Relaxed structures from a DFT study of these cases:
- bis(ethylcyclopentadienyl)ruthenium adsorbed on a full inhibitor layer of methanesulfonic acid (bound by MeSO3H + OH* → CH3SO3* + H2O; 0.7 per nm²) on methylated amorphous SiO2 (a model of SiOCH), with 2.8 Si-CH3 and 1.4 OH per nm²
- the reaction O-H* + Ru(EtCp)2 → O-Ru(EtCp)* + EtCpH (Ru(EtCp)2 = bis(ethylcyclopentadienyl)ruthenium) at a full inhibitor layer of methanesulfonic acid (bound by MeSO3H + OH* → CH3SO3* + H2O; 0.7 per nm²) on methylated amorphous SiO2 (a model of SiOCH), with 2.8 Si-CH3 and 1.4 OH per nm²
- the reaction [CH3O3S]* + Ru(EtCp)2 → EtCp* + [CH3O3S]Ru(EtCp) (Ru(EtCp)2 = bis(ethylcyclopentadienyl)ruthenium) at a full inhibitor layer of methanesulfonic acid (bound by MeSO3H + OH* → CH3SO3* + H2O; 0.7 per nm²) on methylated amorphous SiO2 (a model of SiOCH), with 2.8 Si-CH3 and 1.4 OH per nm²

They can include metastable forms and reference structures, such as a clean host or a free molecule. Learned potentials proposed many of the starting structures, and made any amorphous part.

A slab (C19H40O58RuSSi29), relaxed in r2SCAN+rVV10 with the first 34 atoms held:
148
Lattice="12.0481 0 0 -0.1842 12.0409 0 0 0 30" pbc="T T F"
H 6.495 8.504 6
H 1.397 2.37 6.221
H 5.891 4.253 6.189
H 11.44 11.547 6.236
O 0.269 11.591 6.618
O 0.771 2.226 6.933
O 8.161 3.645 7.092
H 10.633 4.226 7.212
Si 6.606 3.958 7.436
Si 6.571 8.685 7.449
Si 0.771 0.764 7.654
O 7.192 10.182 7.744
H 2.94 4.14 7.884
Si 9.444 3.98 8.027
O 5.941 2.668 8.148
O 7.549 7.546 8.092
O 5.076 8.57 8.086
O 2.237 0.405 8.21
O 6.488 5.182 8.481
O 9.145 0.083 8.704
O 11.695 0.874 8.784
O 9.067 5.368 8.81
O 3.884 10.753 8.875
O 9.703 2.679 8.951
Si 7.654 6.183 8.968
Si 7.948 10.878 9.001
Si 3.326 0.06 9.346
Si 10.2 1.178 9.301
Si 4.285 9.267 9.312
O 8.806 9.659 9.647
O 2.968 8.441 9.835
O 6.863 11.426 10.101
O 5.329 9.28 10.562
O 2.308 11.819 10.685
Si 2.996 4.307 9.324
O 3.038 5.904 9.439
O 4.485 1.153 9.661
Si 5.355 2.518 9.659
O 4.348 3.725 9.995
O 1.744 3.668 10.128
O 7.314 6.475 10.515
Si 2.857 7.017 10.563
O 6.565 2.666 10.748
O 10.316 1.099 10.92
Si 9.2 9.505 11.219
O 1.409 6.792 11.259
O 10.664 10.082 11.509
O 11.723 3.247 11.594
O 4.146 7.016 11.565
Si 1.299 3.328 11.655
O 9.022 7.991 11.731
Si 7.075 11.475 11.708
Si 7.682 7.102 11.948
Si 4.971 8.386 11.906
Si 10.48 2.309 11.995
Si 7.552 2.44 12.011
O 9.048 3.133 11.957
Si 2.017 0.313 12.131
O 7.874 0.868 12.056
O 2.002 1.934 12.081
O 8.17 10.374 12.103
O 0.32 11.868 12.372
O 6.412 7.967 12.519
O 1.689 4.589 12.626
Si 1.154 6.123 12.722
O 5.84 11.243 12.725
Si 11.414 10.662 12.818
O 3.965 9.219 12.852
O 8.01 5.964 13.023
O 2.746 11.598 13.244
O 11.685 6.144 13.315
O 0.226 9.394 13.334
O 10.804 1.817 13.51
O 6.916 2.827 13.452
O 1.913 7.189 13.705
H 9.184 3.871 13.824
Si 3.351 10.258 13.929
O 10.39 11.294 13.937
Si 1.116 8.478 14.33
Si 5.937 11.257 14.381
Si 10.218 0.738 14.578
Si 8.465 5.793 14.576
O 8.649 1.181 14.686
O 2.318 2.24 14.682
O 9.051 4.269 14.697
H 7.113 9.178 14.713
H 8.283 10.48 14.715
Si 7.215 1.952 14.82
O 6.127 0.748 14.875
Si 11.292 6.464 14.897
O 9.702 6.803 14.94
O 2.261 9.487 14.868
O 4.533 10.662 14.936
C 7.287 10.202 15.048
H 6.185 5.551 15.446
O 0.06 7.827 15.376
H 11.458 4.12 15.632
H 6.776 7.204 15.599
C 7.057 6.154 15.701
C 11.805 5.088 15.992
S 2.231 2.262 16.117
H 0.847 5.044 16.063
H 7.249 10.213 16.141
H 0.727 11.268 16.06
H 2.652 12.014 16.215
H 11.562 10.045 16.283
C 10.453 0.548 16.432
C 6.902 2.853 16.393
H 5.888 3.264 16.362
H 9.382 11.91 16.428
H 4.213 1.06 16.455
O 0.792 1.982 16.5
H 7.599 3.652 16.617
C 3.172 0.877 16.714
H 7.305 5.981 16.749
O 2.77 3.432 16.784
C 0.105 10.795 16.826
H 11.404 5.232 16.999
H 9.465 2.503 17.114
H 6.928 2.119 17.202
C 11.208 11.811 17.33
C 10.076 1.659 17.396
H 1.693 9.462 17.428
H 3.046 0.779 17.79
C 0.955 10.118 17.888
H 1.219 4.486 18.322
Ru 12.011 1.903 18.463
H 1.487 10.862 18.487
H 0.342 9.515 18.562
C 10.788 11.992 18.649
C 10.09 1.095 18.7
H 2.816 2.495 19.09
C 0.961 3.743 19.056
C 1.813 2.652 19.453
H 11.079 11.382 19.492
H 9.509 1.407 19.555
H 10.934 4.285 19.685
C 11.781 3.619 19.755
C 1.118 1.847 20.385
H 2.373 0.138 20.48
C 11.873 2.439 20.565
C 1.652 0.659 21.113
H 11.105 2.057 21.223
H 0.656 11.996 21.315
H 3.157 1.74 22.245
C 2.318 1.068 22.43
H 2.691 0.193 22.964
H 1.612 1.589 23.079

A slab (C11H28O55Si29), relaxed in r2SCAN+rVV10 with the first 34 atoms held:
123
Lattice="12.0481 0 0 -0.1842 12.0409 0 0 0 30" pbc="T T F"
H 6.495 8.504 6
H 1.397 2.37 6.221
H 5.891 4.253 6.189
H 11.44 11.547 6.235
O 0.269 11.591 6.618
O 0.771 2.226 6.933
O 8.161 3.645 7.092
H 10.633 4.226 7.212
Si 6.606 3.958 7.436
Si 6.571 8.685 7.449
Si 0.771 0.764 7.654
O 7.192 10.182 7.744
H 2.94 4.14 7.884
Si 9.444 3.98 8.027
O 5.941 2.668 8.148
O 7.549 7.546 8.092
O 5.076 8.57 8.086
O 2.237 0.405 8.21
O 6.488 5.182 8.481
O 9.145 0.083 8.704
O 11.695 0.874 8.784
O 9.067 5.368 8.81
O 3.884 10.753 8.875
O 9.703 2.679 8.951
Si 7.654 6.183 8.968
Si 7.948 10.878 9.001
Si 3.326 0.06 9.346
Si 10.2 1.178 9.301
Si 4.285 9.267 9.312
O 8.806 9.659 9.647
O 2.968 8.441 9.835
O 6.863 11.426 10.101
O 5.329 9.28 10.562
O 2.308 11.819 10.685
Si 3.009 4.299 9.333
O 3.013 5.895 9.466
O 4.476 1.162 9.665
Si 5.367 2.516 9.668
O 4.375 3.74 9.992
O 1.79 3.616 10.161
O 7.306 6.473 10.513
Si 2.853 7.023 10.58
O 6.55 2.646 10.791
O 10.326 1.086 10.911
Si 9.207 9.487 11.211
O 1.415 6.792 11.296
O 10.686 10.042 11.458
O 11.738 3.23 11.591
O 4.144 7.027 11.577
Si 1.308 3.318 11.681
O 9.024 7.974 11.723
Si 7.091 11.466 11.714
O 9.057 3.137 11.914
Si 7.678 7.097 11.949
Si 4.973 8.398 11.916
Si 10.478 2.301 11.975
Si 7.576 2.419 12.031
Si 2.019 0.3 12.129
O 7.916 0.852 12.051
O 8.185 10.36 12.097
O 2.004 1.936 12.209
O 0.32 11.86 12.333
O 6.415 7.972 12.518
O 1.683 4.58 12.662
O 5.863 11.253 12.743
Si 1.152 6.128 12.76
Si 11.44 10.622 12.762
O 3.975 9.233 12.87
O 7.993 5.956 13.021
O 0.3 9.376 13.244
O 2.76 11.61 13.238
O 11.685 6.148 13.345
O 10.774 1.791 13.479
O 7.028 2.775 13.515
H 9.213 3.898 13.752
O 1.918 7.177 13.755
Si 3.356 10.273 13.949
O 10.402 11.231 13.866
Si 1.124 8.499 14.331
Si 5.95 11.255 14.408
Si 10.27 0.665 14.545
H 1.238 1.35 14.53
O 9.145 4.285 14.636
Si 8.48 5.778 14.568
H 8.265 10.376 14.697
O 8.7 0.995 14.761
H 7.027 9.133 14.773
O 6.161 0.746 14.908
Si 7.322 1.876 14.881
Si 11.273 6.524 14.918
O 9.68 6.832 14.931
O 2.253 9.514 14.877
O 4.526 10.701 14.951
C 7.267 10.156 15.066
H 3.576 1.718 15.252
H 6.198 5.499 15.405
O 0.017 7.91 15.351
H 1.769 0.076 15.599
C 1.52 1.144 15.568
C 7.075 6.07 15.713
H 6.808 7.129 15.692
H 2.544 3.035 15.825
H 11.442 4.221 15.762
C 2.749 1.966 15.919
H 0.859 5.159 16.091
C 11.816 5.198 16.062
C 11.085 0.636 16.24
H 7.268 10.206 16.158
C 0.33 1.38 16.426
H 11.076 11.598 16.386
C 7.174 2.79 16.463
H 6.289 3.426 16.458
H 8.051 3.387 16.697
H 7.319 5.81 16.743
H 3.074 1.771 16.943
H 11.469 5.394 17.08
C 10.216 1.164 17.337
H 7.034 2.047 17.252
H 9.206 0.829 17.518
C 0.189 2.222 17.475
H 0.95 2.893 17.848
C 10.903 2.094 18.031
H 10.533 2.651 18.881

A molecule (C8H12O3RuS), relaxed in r2SCAN+rVV10:
25
C8H12O3RuS
C -0.093 -2.6 -3.384
S 0.162 -1.731 -1.864
O -0.768 -0.503 -2.065
O -0.338 -2.544 -0.788
O 1.531 -1.296 -1.814
H 0.525 -3.495 -3.348
H 0.212 -1.959 -4.208
H -1.144 -2.866 -3.462
Ru -1.051 0.952 -0.772
C -1.429 0.878 1.275
C -0.008 0.84 1.021
C 0.942 -0.229 1.432
C 1.506 0.043 2.83
C 0.315 2.069 0.336
C -0.88 2.848 0.199
C -1.952 2.115 0.776
H -1.999 0.087 1.738
H 0.43 -1.193 1.406
H 1.749 -0.292 0.699
H 2.2 -0.746 3.119
H 0.709 0.084 3.574
H 2.04 0.994 2.861
H 1.294 2.335 -0.034
H -0.963 3.796 -0.308
H -2.99 2.413 0.782

A molecule (C8H12O3RuS), relaxed in r2SCAN+rVV10:
25
C8H12O3RuS
C -1.323 1.726 -3.758
S -0.133 0.614 -3.07
O -0.912 -0.417 -2.305
O 0.681 0.119 -4.131
O 0.583 1.375 -1.992
H -0.778 2.529 -4.248
H -1.953 2.113 -2.96
H -1.912 1.17 -4.484
Ru -0.358 0.333 -0.386
C -0.978 -0.935 1.188
C 0.399 -0.547 1.353
C 1.568 -1.468 1.421
C 1.834 -1.93 2.857
C 0.438 0.884 1.496
C -0.891 1.377 1.352
C -1.77 0.247 1.163
H -1.331 -1.945 1.043
H 1.382 -2.333 0.779
H 2.451 -0.961 1.023
H 2.691 -2.604 2.894
H 0.969 -2.457 3.263
H 2.041 -1.079 3.508
H 1.331 1.478 1.621
H -1.19 2.414 1.365
H -2.837 0.297 1.01
